Relaxed structures: Im-3m Na(110) on C2/m TaAs2(10-1)

7 cells of Na(110) on 3 of TaAs2(10-1), with [3-31] along [111]; the film is strained by +2.9% and −0.3% in the plane and −0.8% along its normal. The learned potential PET-MAD placed the film on the substrate, for up to three pairs of terminations. DFT then relaxed up to 6 Å on each side of the interface, with the rest of the substrate held and the rest of the film rigid, and the same atoms of each slab alone.

The interface (As48Na28Ta24), relaxed in r2SCAN+rVV10:
100
Lattice="3.4061 8.6994 0 -10.2184 0 0 0 0 38.4" pbc="T T F"
As -6.813 8.261 7.059
As -3.407 8.261 7.059
As -0.001 8.261 7.059
As -6.816 3.187 7.529
As -3.41 3.187 7.529
As -0.004 3.187 7.529
Ta -8.522 1.33 8.231
Ta -5.116 1.33 8.231
Ta -1.71 1.33 8.231
Ta -5.113 7.108 8.775
Ta -1.706 7.108 8.775
Ta 1.7 7.108 8.775
As -6.811 5.057 9.097
As -3.405 5.057 9.097
As 0.001 5.057 9.097
As -6.817 0.095 9.962
As -3.41 0.095 9.962
As -0.004 0.095 9.962
As -8.517 2.545 10.59
As -5.11 2.545 10.59
As -1.704 2.545 10.59
As -5.112 6.249 11.258
As -1.706 6.249 11.258
As 1.7 6.249 11.258
Ta -6.815 4.282 11.748
Ta -3.409 4.282 11.748
Ta -0.002 4.282 11.748
Ta -6.812 1.329 12.334
Ta -3.406 1.329 12.334
Ta 0 1.329 12.334
As -5.109 8.058 12.867
As -1.703 8.058 12.867
As 1.703 8.058 12.867
As -8.515 3.064 13.513
As -5.109 3.064 13.513
As -1.703 3.064 13.513
As -6.812 5.495 14.223
As -3.406 5.495 14.223
As 0 5.495 14.223
As -6.812 0.502 14.869
As -3.406 0.502 14.869
As 0 0.502 14.869
Ta -5.109 7.231 15.402
Ta -1.703 7.231 15.402
Ta 1.703 7.231 15.402
Ta -8.511 4.276 15.999
Ta -5.107 4.275 16.003
Ta -1.702 4.273 16.003
As -6.814 2.326 16.47
As -3.411 2.321 16.481
As 0.004 2.326 16.46
As -6.812 6.024 17.143
As 0.003 6.019 17.142
As -3.403 6.032 17.153
As -5.096 8.464 17.773
As -1.709 8.468 17.776
As 1.696 8.477 17.764
As -8.507 3.512 18.701
As -5.101 3.516 18.687
As -1.701 3.515 18.685
Ta -0.001 1.448 18.91
Ta -6.814 1.454 18.927
Ta -3.417 1.459 18.96
Ta -6.817 7.315 19.48
Ta -3.411 7.309 19.531
Ta 0.01 7.304 19.48
As -1.702 5.474 20.337
As -5.126 5.515 20.363
As 1.692 5.535 20.451
As -5.1 0.354 20.742
As -8.546 0.464 20.745
As -1.677 0.37 20.756
Na -0.095 3.254 21.566
Na -6.739 3.453 21.564
Na -3.46 5.153 22.641
Na -0.139 6.713 22.638
Na -3.359 1.574 22.729
Na -6.77 7.385 22.658
Na -6.823 0.059 23.003
Na 1.781 5.176 25.476
Na -1.729 0.174 25.639
Na -8.672 1.532 25.554
Na -5.198 2.77 25.57
Na -1.67 3.95 25.551
Na -5.047 6.473 25.731
Na -1.658 7.66 25.779
Na -6.799 0.254 28.473
Na -3.393 1.497 28.473
Na 0.013 2.74 28.473
Na -6.799 3.982 28.473
Na -3.393 5.225 28.473
Na 0.013 6.468 28.473
Na -6.799 7.711 28.473
Na -1.69 0.258 31.406
Na -8.502 1.501 31.406
Na -5.096 2.744 31.406
Na -1.69 3.986 31.406
Na 1.716 5.229 31.406
Na -5.096 6.472 31.406
Na -1.69 7.715 31.406

The strained slab of Im-3m Na(110) alone (Na28), relaxed in r2SCAN+rVV10:
28
Lattice="3.4061 8.6994 0 -10.2184 0 0 0 0 22.4" pbc="T T F"
Na -6.796 0.257 6.82
Na -3.393 1.494 6.819
Na 0.016 2.734 6.826
Na -6.793 3.979 6.833
Na -3.378 5.226 6.819
Na 0.02 6.462 6.82
Na -6.795 7.712 6.84
Na -1.683 0.269 9.716
Na -8.491 1.503 9.716
Na -5.085 2.738 9.715
Na -1.681 3.987 9.714
Na 1.725 5.236 9.717
Na -5.084 6.469 9.713
Na -1.68 7.717 9.707
Na -6.785 0.268 12.648
Na -3.379 1.51 12.648
Na 0.027 2.753 12.648
Na -6.785 3.996 12.648
Na -3.379 5.239 12.648
Na 0.027 6.481 12.648
Na -6.785 7.724 12.648
Na -1.676 0.272 15.581
Na -8.488 1.514 15.581
Na -5.082 2.757 15.581
Na -1.676 4 15.581
Na 1.73 5.243 15.581
Na -5.082 6.485 15.581
Na -1.676 7.728 15.581
